Relaxed structures: VPd5

Biaxial strain was applied to VPd5 in the (100) plane. Positive strain is tensile. The atoms and the rest of the lattice relaxed, so that the only stress is the imposed one.

VPd5 (Cmmm), spin-polarized, relaxed in PBEsol (VASP):
{"group": "Cmmm", "cell": {"a": 3.849, "b": 11.42, "c": 3.877}, "sites": [["Pd", "2c", 0, 0.5, 0.5], ["Pd", "4i", 0, 0.3401, 0], ["Pd", "4j", 0, 0.163, 0.5], ["V", "2a", 0, 0, 0]]}

VPd5 (Cmmm), spin-polarized, relaxed in SOGGA (VASP):
{"group": "Cmmm", "cell": {"a": 3.835, "b": 11.377, "c": 3.863}, "sites": [["Pd", "2c", 0, 0.5, 0.5], ["Pd", "4i", 0, 0.3399, 0], ["Pd", "4j", 0, 0.1631, 0.5], ["V", "2a", 0, 0, 0]]}

VPd5 (Cmmm), -0.8% biaxial strain in the (100) plane, spin-polarized, relaxed in r2SCAN (VASP):
{"group": "Cmmm", "cell": {"a": 3.924, "b": 11.564, "c": 3.868}, "sites": [["Pd", "2c", 0, 0.5, 0.5], ["Pd", "4i", 0, 0.3383, 0], ["Pd", "4j", 0, 0.1635, 0.5], ["V", "2a", 0, 0, 0]]}

VPd5 (Cmmm), -0.8% biaxial strain in the (100) plane, spin-polarized, relaxed in PBEsol (VASP):
{"group": "Cmmm", "cell": {"a": 3.889, "b": 11.329, "c": 3.846}, "sites": [["Pd", "2c", 0, 0.5, 0.5], ["Pd", "4i", 0, 0.3395, 0], ["Pd", "4j", 0, 0.1624, 0.5], ["V", "2a", 0, 0, 0]]}

VPd5 (Cmmm), -0.8% biaxial strain in the (100) plane, spin-polarized, relaxed in SOGGA (VASP):
{"group": "Cmmm", "cell": {"a": 3.873, "b": 11.286, "c": 3.832}, "sites": [["Pd", "2c", 0, 0.5, 0.5], ["Pd", "4i", 0, 0.3394, 0], ["Pd", "4j", 0, 0.1626, 0.5], ["V", "2a", 0, 0, 0]]}

VPd5 (Cmmm), -1.6% biaxial strain in the (100) plane, spin-polarized, relaxed in r2SCAN (VASP):
{"group": "Cmmm", "cell": {"a": 3.965, "b": 11.471, "c": 3.837}, "sites": [["Pd", "2c", 0, 0.5, 0.5], ["Pd", "4i", 0, 0.3378, 0], ["Pd", "4j", 0, 0.163, 0.5], ["V", "2a", 0, 0, 0]]}

VPd5 (Cmmm), -1.6% biaxial strain in the (100) plane, spin-polarized, relaxed in PBEsol (VASP):
{"group": "Cmmm", "cell": {"a": 3.927, "b": 11.237, "c": 3.815}, "sites": [["Pd", "2c", 0, 0.5, 0.5], ["Pd", "4i", 0, 0.3389, 0], ["Pd", "4j", 0, 0.1619, 0.5], ["V", "2a", 0, 0, 0]]}

VPd5 (Cmmm), -1.6% biaxial strain in the (100) plane, spin-polarized, relaxed in SOGGA (VASP):
{"group": "Cmmm", "cell": {"a": 3.912, "b": 11.195, "c": 3.801}, "sites": [["Pd", "2c", 0, 0.5, 0.5], ["Pd", "4i", 0, 0.3389, 0], ["Pd", "4j", 0, 0.1621, 0.5], ["V", "2a", 0, 0, 0]]}

VPd5 (Cmmm), -2.4% biaxial strain in the (100) plane, spin-polarized, relaxed in r2SCAN (VASP):
{"group": "Cmmm", "cell": {"a": 4.006, "b": 11.378, "c": 3.806}, "sites": [["Pd", "2c", 0, 0.5, 0.5], ["Pd", "4i", 0, 0.3372, 0], ["Pd", "4j", 0, 0.1624, 0.5], ["V", "2a", 0, 0, 0]]}

VPd5 (Cmmm), -2.4% biaxial strain in the (100) plane, spin-polarized, relaxed in PBEsol (VASP):
{"group": "Cmmm", "cell": {"a": 3.966, "b": 11.146, "c": 3.784}, "sites": [["Pd", "2c", 0, 0.5, 0.5], ["Pd", "4i", 0, 0.3383, 0], ["Pd", "4j", 0, 0.1614, 0.5], ["V", "2a", 0, 0, 0]]}

VPd5 (Cmmm), -2.4% biaxial strain in the (100) plane, spin-polarized, relaxed in SOGGA (VASP):
{"group": "Cmmm", "cell": {"a": 3.95, "b": 11.104, "c": 3.77}, "sites": [["Pd", "2c", 0, 0.5, 0.5], ["Pd", "4i", 0, 0.3383, 0], ["Pd", "4j", 0, 0.1615, 0.5], ["V", "2a", 0, 0, 0]]}

VPd5 (Cmmm), -2.4% biaxial strain in the (100) plane, other dimensions held, spin-polarized, relaxed in r2SCAN (VASP):
{"group": "Cmmm", "cell": {"a": 3.883, "b": 11.378, "c": 3.806}, "sites": [["Pd", "2c", 0, 0.5, 0.5], ["Pd", "4i", 0, 0.338, 0], ["Pd", "4j", 0, 0.1634, 0.5], ["V", "2a", 0, 0, 0]]}

VPd5 (Cmmm), -2.4% biaxial strain in the (100) plane, other dimensions held, spin-polarized, relaxed in PBEsol (VASP):
{"group": "Cmmm", "cell": {"a": 3.849, "b": 11.146, "c": 3.784}, "sites": [["Pd", "2c", 0, 0.5, 0.5], ["Pd", "4i", 0, 0.339, 0], ["Pd", "4j", 0, 0.1625, 0.5], ["V", "2a", 0, 0, 0]]}

VPd5 (Cmmm), -2.4% biaxial strain in the (100) plane, other dimensions held, spin-polarized, relaxed in SOGGA (VASP):
{"group": "Cmmm", "cell": {"a": 3.834, "b": 11.104, "c": 3.77}, "sites": [["Pd", "2c", 0, 0.5, 0.5], ["Pd", "4i", 0, 0.3388, 0], ["Pd", "4j", 0, 0.1626, 0.5], ["V", "2a", 0, 0, 0]]}
